Relaxed structures from a DFT study of Zr on W's site at the 1/2⟨111⟩ screw dislocation in W (Im-3m)

They can include metastable forms and reference structures, such as a clean host or a free molecule. Learned potentials proposed many of the starting structures, and made any amorphous part.

The defect in the dipole's cell (W692Zr), relaxed in PBEsol with the first 510 atoms held:
693
Lattice="27.0911 -24.573 1.3645 27.0911 24.573 -1.3645 0 0 8.1959" pbc="T T T"
W 27.739 21.22 -1.048
W 14.846 12.286 -0.56
W 38.057 12.286 -0.622
W 18.725 10.058 -0.394
W 34.188 10.056 -0.444
W 18.725 14.513 -0.394
W 34.188 14.516 -0.444
W 18.73 5.598 -0.292
W 22.596 7.825 -0.271
W 30.321 7.82 -0.297
W 26.46 10.053 -0.285
W 22.595 12.285 -0.315
W 30.324 12.285 -0.341
W 26.46 14.517 -0.285
W 22.596 16.746 -0.27
W 30.321 16.75 -0.297
W 30.312 3.35 -0.165
W 26.457 5.587 -0.202
W 26.457 18.983 -0.201
W 30.312 21.222 -0.164
W 18.73 1.13 -0.056
W 9.648 3.382 -0.082
W 22.593 3.359 -0.137
W 26.447 1.117 -0.048
W 26.448 23.455 -0.047
W 9.663 7.834 0.073
W 18.719 -3.354 0.215
W 14.889 -1.138 0.218
W 13.558 5.616 0.33
W 13.552 10.061 0.293
W 4.501 -1.111 0.377
W 36.767 14.515 0.355
W 14.84 -5.6 0.491
W 8.349 1.134 0.536
W 17.436 7.83 0.506
W 32.897 7.823 0.546
W 17.432 12.285 0.46
W 32.9 12.285 0.502
W 32.897 16.749 0.546
W 38.052 -10.062 0.614
W 4.494 3.365 0.618
W 21.306 10.056 0.584
W 29.036 10.053 0.603
W 25.172 12.285 0.616
W 21.306 14.514 0.584
W 29.035 14.518 0.603
W 13.577 1.143 0.677
W 17.444 3.369 0.681
W 21.307 5.595 0.679
W 29.031 5.586 0.688
W 25.172 7.822 0.658
W 25.172 16.748 0.659
W 29.031 18.985 0.689
W 10.966 -7.831 0.756
W 10.956 -3.378 0.835
W 25.167 3.355 0.781
W 25.166 21.217 0.783
W 21.302 1.125 0.865
W 29.02 1.113 0.852
W 8.365 5.604 0.854
W 7.092 -5.594 1.009
W 29.011 -3.359 1.044
W 17.446 -1.116 1.026
W 25.157 -1.118 0.955
W 25.147 -18.984 1.107
W 25.147 -5.588 1.108
W 21.292 -3.351 1.072
W 12.257 3.415 1.137
W 12.257 7.837 1.137
W 32.874 -18.973 1.198
W 29.008 -16.746 1.177
W 25.144 -14.517 1.191
W 21.28 -12.286 1.248
W 29.009 -12.286 1.222
W 25.144 -10.054 1.192
W 21.283 -7.821 1.204
W 29.009 -7.825 1.177
W 32.874 -5.599 1.199
W 7.067 -1.116 1.246
W 32.879 -14.514 1.3
W 32.879 -10.059 1.301
W 17.422 -5.593 1.263
W 16.141 10.059 1.327
W 35.477 12.286 1.317
W 16.141 14.512 1.328
W 17.416 -10.056 1.35
W 13.556 -3.378 1.437
W 3.211 1.126 1.408
W 16.149 5.603 1.419
W 35.476 16.746 1.351
W 13.547 -12.287 1.528
W 36.758 -12.287 1.467
W 13.547 -7.831 1.515
W 20.017 7.828 1.501
W 23.884 10.054 1.53
W 31.611 10.053 1.461
W 20.015 12.285 1.454
W 27.748 12.285 1.518
W 23.884 14.516 1.531
W 31.611 14.518 1.461
W 10.935 1.141 1.594
W 7.069 3.37 1.591
W 23.882 5.591 1.617
W 31.605 5.588 1.551
W 27.747 7.82 1.56
W 27.747 16.75 1.561
W 23.882 18.98 1.618
W 31.605 18.983 1.552
W 40.643 -10.062 1.658
W 16.163 1.133 1.737
W 20.019 3.365 1.655
W 27.739 3.351 1.683
W 27.739 21.22 1.684
W 9.673 -5.6 1.781
W 23.876 1.121 1.778
W 27.728 -23.452 1.859
W 20.012 -1.111 1.896
W 27.729 -1.121 1.861
W 10.956 5.617 1.943
W 27.721 -18.98 2.021
W 27.722 -5.591 2.021
W 23.865 -3.352 1.955
W 31.585 -3.365 1.984
W 23.857 -16.751 2.078
W 31.587 -16.744 2.137
W 27.72 -14.516 2.108
W 23.856 -12.286 2.12
W 27.72 -10.055 2.108
W 23.857 -7.821 2.079
W 31.587 -7.828 2.138
W 19.999 -5.588 2.088
W 5.793 -3.355 2.058
W 16.145 -3.365 2.138
W 9.624 -1.138 2.056
W 38.057 12.286 2.11
W 31.589 -12.286 2.185
W 19.993 -10.054 2.177
W 1.929 -1.114 2.218
W 14.85 7.834 2.201
W 14.846 12.286 2.172
W 35.463 -14.513 2.311
W 16.127 -12.286 2.321
W 35.463 -10.06 2.311
W 16.128 -7.826 2.288
W 5.783 1.13 2.329
W 18.725 10.058 2.338
W 34.188 10.056 2.288
W 18.725 14.513 2.338
W 34.188 14.516 2.288
W 14.865 3.382 2.354
W 18.73 5.598 2.44
W 30.321 7.82 2.435
W 26.46 10.053 2.447
W 22.595 12.285 2.417
W 30.324 12.285 2.391
W 26.46 14.517 2.447
W 30.321 16.75 2.435
W 39.348 -12.287 2.501
W 12.256 -10.059 2.502
W 12.257 -5.603 2.502
W 12.258 -1.144 2.499
W 26.457 5.587 2.53
W 22.596 7.825 2.461
W 22.596 16.746 2.462
W 26.457 18.983 2.531
W 9.648 3.382 2.65
W 22.593 3.359 2.595
W 30.312 3.35 2.567
W 30.312 21.222 2.568
W 18.73 1.13 2.676
W 26.447 1.117 2.684
W 26.448 23.455 2.685
W 22.584 -1.114 2.787
W 30.302 -1.126 2.774
W 9.663 7.834 2.805
W 26.437 -21.217 2.856
W 8.368 -3.366 2.867
W 18.719 -3.354 2.947
W 26.438 -3.355 2.857
W 30.297 -18.976 2.959
W 26.432 -16.749 2.979
W 22.568 -14.518 3.035
W 26.432 -12.285 3.023
W 22.568 -10.053 3.035
W 26.432 -7.823 2.98
W 22.573 -5.587 2.95
W 30.297 -5.596 2.959
W 14.889 -1.138 2.95
W 13.552 10.061 3.025
W 34.168 -16.743 3.132
W 30.298 -14.515 3.054
W 18.704 -12.286 3.137
W 30.298 -10.057 3.055
W 18.707 -7.823 3.093
W 34.168 -7.831 3.133
W 4.501 -1.111 3.109
W 13.558 5.616 3.062
W 36.767 14.515 3.087
W 34.172 -12.286 3.178
W 14.84 -5.6 3.223
W 17.436 7.83 3.238
W 17.432 12.285 3.192
W 32.9 12.285 3.234
W 38.052 -14.512 3.345
W 14.837 -10.058 3.283
W 38.052 -10.062 3.346
W 8.349 1.134 3.268
W 32.897 7.823 3.278
W 21.306 10.056 3.316
W 29.036 10.053 3.335
W 25.172 12.285 3.348
W 21.306 14.514 3.316
W 29.035 14.518 3.335
W 32.897 16.749 3.278
W 13.577 1.143 3.409
W 4.494 3.365 3.35
W 17.444 3.369 3.413
W 21.307 5.595 3.411
W 29.031 5.586 3.42
W 25.172 7.822 3.39
W 25.172 16.748 3.391
W 29.031 18.985 3.421
W 10.966 -7.831 3.488
W 25.167 3.355 3.513
W 25.166 21.217 3.515
W 10.956 -3.378 3.567
W 21.302 1.125 3.597
W 29.02 1.113 3.584
W 8.365 5.604 3.586
W 7.092 -5.594 3.741
W 25.157 -1.118 3.687
W 29.011 -21.213 3.774
W 25.147 -18.984 3.839
W 25.147 -5.588 3.84
W 21.292 -3.351 3.804
W 29.011 -3.359 3.776
W 17.446 -1.116 3.758
W 32.874 -18.973 3.93
W 29.008 -16.746 3.909
W 25.144 -14.517 3.923
W 25.144 -10.054 3.924
W 21.283 -7.821 3.936
W 29.009 -7.825 3.909
W 32.874 -5.599 3.931
W 12.257 3.415 3.869
W 12.257 7.837 3.869
W 32.879 -14.514 4.032
W 21.28 -12.286 3.98
W 29.009 -12.286 3.954
W 32.879 -10.059 4.033
W 17.422 -5.593 3.995
W 7.067 -1.116 3.978
W 35.477 12.286 4.049
W 17.416 -10.056 4.082
W 3.211 1.126 4.14
W 16.141 10.059 4.059
W 16.141 14.512 4.06
W 35.476 16.746 4.083
W 36.758 -12.287 4.199
W 13.547 -7.831 4.247
W 13.556 -3.378 4.169
W 16.149 5.603 4.151
W 20.017 7.828 4.233
W 31.611 10.053 4.193
W 20.015 12.285 4.186
W 31.611 14.518 4.193
W 13.547 -12.287 4.26
W 10.935 1.141 4.326
W 7.069 3.37 4.323
W 23.882 5.591 4.349
W 31.605 5.588 4.283
W 27.747 7.82 4.292
W 23.884 10.054 4.262
W 27.748 12.285 4.25
W 23.884 14.516 4.263
W 27.747 16.75 4.293
W 31.605 18.983 4.283
W 40.643 -10.062 4.39
W 20.019 3.365 4.387
W 27.739 3.351 4.415
W 23.882 18.98 4.35
W 27.739 21.22 4.416
W 9.673 -5.6 4.513
W 16.163 1.133 4.469
W 23.876 1.121 4.51
W 27.728 -23.452 4.591
W 20.012 -1.111 4.628
W 27.729 -1.121 4.593
W 23.865 -3.352 4.687
W 31.585 -3.365 4.716
W 10.956 5.617 4.675
W 27.721 -18.98 4.753
W 23.857 -16.751 4.81
W 27.72 -14.516 4.84
W 27.72 -10.055 4.84
W 23.857 -7.821 4.811
W 19.999 -5.588 4.82
W 27.722 -5.591 4.753
W 5.793 -3.355 4.79
W 9.624 -1.138 4.788
W 38.057 12.286 4.842
W 31.587 -16.744 4.869
W 23.856 -12.286 4.852
W 31.589 -12.286 4.917
W 19.993 -10.054 4.909
W 31.587 -7.828 4.87
W 16.145 -3.365 4.87
W 14.85 7.834 4.933
W 14.846 12.286 4.904
W 35.463 -14.513 5.043
W 35.463 -10.06 5.043
W 16.128 -7.827 5.02
W 1.929 -1.114 4.95
W 34.188 10.056 5.02
W 34.188 14.516 5.02
W 16.127 -12.286 5.053
W 5.783 1.13 5.061
W 14.865 3.382 5.086
W 18.725 10.058 5.07
W 22.595 12.285 5.149
W 30.324 12.285 5.123
W 18.725 14.513 5.07
W 39.348 -12.287 5.233
W 12.256 -10.059 5.234
W 12.257 -5.603 5.234
W 12.258 -1.144 5.231
W 18.73 5.598 5.172
W 22.596 7.825 5.193
W 30.321 7.82 5.167
W 26.46 10.053 5.179
W 26.46 14.517 5.179
W 22.596 16.746 5.194
W 30.321 16.75 5.167
W 22.593 3.359 5.327
W 30.312 3.35 5.299
W 26.457 5.587 5.262
W 26.457 18.983 5.263
W 30.312 21.222 5.3
W 18.73 1.13 5.408
W 26.447 1.117 5.416
W 9.648 3.382 5.382
W 26.448 23.455 5.417
W 22.584 -1.114 5.519
W 30.302 -1.126 5.506
W 9.663 7.834 5.537
W 26.437 -21.217 5.588
W 8.368 -3.366 5.599
W 26.438 -3.355 5.589
W 30.297 -18.976 5.691
W 26.432 -16.749 5.711
W 26.432 -7.823 5.712
W 22.573 -5.587 5.682
W 30.297 -5.596 5.691
W 18.719 -3.354 5.679
W 14.889 -1.138 5.682
W 22.568 -14.518 5.767
W 30.298 -14.515 5.786
W 26.432 -12.285 5.755
W 22.568 -10.053 5.767
W 30.298 -10.057 5.786
W 18.707 -7.823 5.825
W 4.501 -1.111 5.841
W 13.558 5.616 5.794
W 13.552 10.061 5.757
W 36.767 14.515 5.819
W 34.168 -16.743 5.864
W 18.704 -12.286 5.869
W 34.172 -12.286 5.91
W 34.168 -7.831 5.865
W 17.432 12.285 5.924
W 14.837 -10.058 6.015
W 14.84 -5.6 5.955
W 8.349 1.134 6
W 17.436 7.83 5.97
W 32.897 7.823 6.01
W 21.306 10.056 6.048
W 32.9 12.285 5.966
W 21.306 14.514 6.048
W 32.897 16.749 6.01
W 38.052 -14.512 6.077
W 38.052 -10.062 6.078
W 13.577 1.143 6.141
W 4.494 3.365 6.082
W 17.444 3.369 6.145
W 21.307 5.595 6.143
W 25.172 7.822 6.122
W 29.036 10.053 6.067
W 25.172 12.285 6.08
W 29.035 14.518 6.067
W 25.172 16.748 6.123
W 10.966 -7.831 6.22
W 25.167 3.355 6.245
W 29.031 5.586 6.152
W 29.031 18.985 6.153
W 25.166 21.217 6.247
W 10.956 -3.378 6.299
W 21.302 1.125 6.329
W 29.02 1.113 6.316
W 8.365 5.604 6.318
W 25.157 -1.118 6.419
W 29.011 -21.213 6.506
W 7.092 -5.594 6.473
W 21.292 -3.351 6.536
W 29.011 -3.359 6.508
W 17.446 -1.116 6.49
W 25.147 -18.984 6.571
W 29.008 -16.746 6.641
W 29.009 -7.825 6.641
W 25.147 -5.588 6.572
W 12.257 3.415 6.601
W 12.257 7.837 6.601
W 32.874 -18.973 6.662
W 25.144 -14.517 6.655
W 21.28 -12.286 6.712
W 29.009 -12.286 6.686
W 25.144 -10.054 6.655
W 21.283 -7.821 6.668
W 17.422 -5.593 6.727
W 32.874 -5.599 6.663
W 7.067 -1.116 6.71
W 32.879 -14.514 6.764
W 17.416 -10.056 6.814
W 32.879 -10.059 6.765
W 16.141 10.059 6.791
W 35.477 12.286 6.781
W 16.141 14.512 6.792
W 35.476 16.746 6.815
W 36.758 -12.287 6.931
W 13.556 -3.378 6.901
W 3.211 1.126 6.872
W 16.149 5.603 6.883
W 31.611 10.053 6.925
W 20.015 12.285 6.918
W 31.611 14.518 6.926
W 13.547 -12.287 6.992
W 13.547 -7.831 6.979
W 31.605 5.588 7.015
W 20.017 7.828 6.965
W 27.747 7.82 7.024
W 23.884 10.054 6.994
W 27.748 12.285 6.982
W 23.884 14.516 6.995
W 27.747 16.75 7.025
W 31.605 18.983 7.016
W 40.643 -10.062 7.122
W 10.935 1.141 7.058
W 7.069 3.37 7.055
W 20.019 3.365 7.119
W 27.739 3.351 7.147
W 23.882 5.591 7.081
W 23.882 18.98 7.082
W 9.673 -5.6 7.245
W 16.163 1.133 7.201
W 23.876 1.121 7.242
W 27.728 -23.452 7.323
W 27.729 -1.121 7.325
W 23.865 -3.352 7.419
W 31.585 -3.365 7.448
W 20.012 -1.111 7.36
W 10.956 5.617 7.407
W 27.721 -18.98 7.485
W 23.857 -16.751 7.542
W 23.857 -7.821 7.543
W 27.722 -5.591 7.485
W 5.793 -3.355 7.522
W 9.624 -1.138 7.52
W 31.587 -16.744 7.601
W 27.72 -14.516 7.572
W 23.856 -12.286 7.584
W 31.589 -12.286 7.649
W 19.993 -10.054 7.641
W 27.72 -10.055 7.572
W 31.587 -7.828 7.602
W 19.999 -5.588 7.552
W 16.145 -3.365 7.602
W 1.929 -1.114 7.682
W 14.85 7.834 7.665
W 35.463 -14.513 7.775
W 16.127 -12.286 7.785
W 35.463 -10.06 7.775
W 16.128 -7.827 7.752
W 5.783 1.13 7.793
W 14.865 3.382 7.819
W 39.348 -12.287 7.966
W 12.256 -10.059 7.966
W 12.257 -5.603 7.966
W 12.258 -1.144 7.963
W 30.302 -1.126 8.238
W 26.437 -21.217 8.32
W 8.368 -3.366 8.331
W 26.438 -3.355 8.321
W 22.584 -1.114 8.251
W 30.297 -18.976 8.423
W 26.432 -16.749 8.443
W 26.432 -7.823 8.444
W 22.573 -5.587 8.414
W 30.297 -5.596 8.423
W 22.568 -14.518 8.499
W 30.298 -14.515 8.518
W 26.432 -12.285 8.487
W 22.568 -10.053 8.499
W 30.298 -10.057 8.519
W 34.168 -16.743 8.596
W 18.704 -12.286 8.601
W 34.172 -12.286 8.642
W 18.707 -7.823 8.557
W 34.168 -7.831 8.597
W 14.837 -10.058 8.748
W 38.052 -14.512 8.809
W 29.011 -21.213 9.238
W 44.515 5.601 -0.095
W 40.626 3.406 0.101
W 34.159 -3.37 0.227
W 38.006 -1.14 0.231
W 40.637 7.835 0.155
W 47.115 -3.37 0.285
W 43.262 -1.151 0.36
W 50.968 -1.122 0.41
W 36.761 5.603 0.421
W 36.766 10.06 0.357
W 47.104 1.108 0.523
W 38.043 -5.625 0.577
W 36.711 1.141 0.694
W 32.883 3.354 0.694
W 47.092 5.592 0.724
W 21.31 18.973 0.678
W 41.941 -7.837 0.833
W 43.236 3.378 0.783
W 43.22 7.831 0.927
W 41.961 -3.394 0.983
W 32.872 -1.132 0.964
W 45.825 -5.606 1.071
W 39.347 5.61 1.143
W 39.347 10.061 1.139
W 21.284 -16.75 1.205
W 49.686 -3.361 1.227
W 39.348 1.148 1.161
W 36.739 -3.384 1.284
W 45.831 -1.14 1.304
W 17.417 -14.514 1.352
W 36.753 -7.836 1.437
W 49.68 1.113 1.419
W 35.475 7.828 1.353
W 35.456 3.366 1.504
W 20.019 16.741 1.501
W 41.985 1.16 1.641
W 45.815 3.361 1.585
W 40.647 -5.621 1.691
W 31.592 1.11 1.744
W 44.528 -7.834 1.869
W 35.44 -1.133 1.904
W 41.931 5.614 1.87
W 41.929 10.06 1.921
W 23.866 -21.22 1.954
W 44.542 -3.38 2.042
W 40.67 -1.145 2.008
W 38.055 7.836 2.127
W 19.994 -14.517 2.179
W 35.454 -5.604 2.22
W 48.398 -1.128 2.225
W 38.041 3.38 2.212
W 52.248 1.117 2.32
W 44.552 1.115 2.387
W 48.385 3.35 2.435
W 34.181 5.593 2.379
W 39.347 -7.841 2.501
W 39.348 -3.416 2.497
W 34.157 1.116 2.613
W 44.514 5.601 2.636
W 43.242 -5.609 2.782
W 40.638 3.396 2.823
W 40.636 7.837 2.886
W 22.574 -18.986 2.95
W 34.161 -3.37 2.958
W 47.115 -3.37 3.018
W 38.03 -1.14 2.959
W 18.709 -16.746 3.096
W 43.266 -1.152 3.083
W 50.969 -1.123 3.143
W 36.766 10.06 3.089
W 36.761 5.603 3.151
W 38.046 -5.619 3.308
W 47.11 1.109 3.256
W 36.717 1.138 3.427
W 32.882 3.355 3.425
W 21.309 18.974 3.41
W 43.243 3.38 3.51
W 47.091 5.591 3.458
W 41.941 -7.837 3.565
W 41.955 -3.39 3.709
W 32.873 -1.131 3.695
W 43.22 7.831 3.661
W 45.825 -5.606 3.802
W 21.284 -16.75 3.936
W 39.347 1.146 3.906
W 39.343 5.614 3.875
W 39.347 10.062 3.871
W 36.739 -3.384 4.014
W 49.686 -3.361 3.959
W 45.834 -1.137 4.03
W 17.417 -14.513 4.084
W 35.474 7.828 4.085
W 36.754 -7.835 4.169
W 49.679 1.114 4.151
W 35.455 3.365 4.238
W 20.019 16.741 4.233
W 42.001 1.13 4.259
W 45.818 3.355 4.31
W 40.649 -5.621 4.425
W 31.591 1.111 4.476
W 44.528 -7.833 4.601
W 35.44 -1.133 4.634
W 41.927 5.613 4.596
W 23.867 -21.22 4.686
W 40.673 -1.145 4.75
W 41.929 10.06 4.652
W 44.541 -3.375 4.773
W 19.994 -14.517 4.911
W 38.041 3.388 4.939
W 38.055 7.836 4.858
W 35.454 -5.605 4.951
W 48.398 -1.129 4.959
W 44.547 1.109 5.115
W 52.248 1.117 5.052
W 34.181 5.593 5.11
W 39.347 -7.84 5.233
W 39.348 -3.423 5.23
W 48.386 3.351 5.169
W 34.149 1.117 5.344
W 44.511 5.595 5.37
W 43.242 -5.609 5.512
W 40.636 3.393 5.547
W 40.636 7.837 5.619
W 22.574 -18.985 5.682
W 34.159 -3.371 5.689
W 47.114 -3.369 5.749
W 38.019 -1.162 5.687
W 18.709 -16.745 5.827
W 43.269 -1.167 5.806
W 36.766 10.059 5.821
W 50.969 -1.122 5.874
W 36.76 5.604 5.883
W 38.045 -5.62 6.039
W 47.111 1.108 5.987
W 21.309 18.974 6.142
W 36.698 1.135 6.158
W 32.882 3.355 6.158
W 43.252 3.389 6.227
W 47.091 5.59 6.188
W 41.942 -7.838 6.297
W 41.959 -3.399 6.443
W 32.873 -1.131 6.428
W 43.219 7.831 6.392
W 45.824 -5.603 6.534
W 39.252 1.142 6.641
W 39.342 5.616 6.604
W 39.347 10.061 6.603
W 21.284 -16.75 6.669
W 36.735 -3.388 6.748
W 49.686 -3.361 6.691
W 17.417 -14.515 6.817
W 45.827 -1.137 6.765
W 35.475 7.828 6.817
W 36.753 -7.836 6.901
W 49.676 1.114 6.883
Zr 41.94 1.115 7.048
W 35.454 3.369 6.969
W 45.816 3.357 7.045
W 20.018 16.742 6.965
W 40.649 -5.623 7.156
W 31.59 1.11 7.208
W 44.528 -7.834 7.333
W 41.928 5.608 7.33
W 23.866 -21.221 7.418
W 35.434 -1.135 7.366
W 41.929 10.06 7.385
W 44.543 -3.382 7.509
W 40.622 -1.222 7.469
W 19.994 -14.516 7.643
W 38.056 7.834 7.591
W 35.454 -5.605 7.683
W 48.397 -1.129 7.691
W 38.036 3.388 7.674
W 52.249 1.117 7.784
W 34.18 5.594 7.843
W 44.565 1.117 7.866
W 48.384 3.351 7.901
W 39.347 -7.842 7.965
W 39.337 -3.43 7.962
W 34.155 1.116 8.078
W 43.242 -5.611 8.246
W 22.574 -18.985 8.414
W 18.707 -16.748 8.559
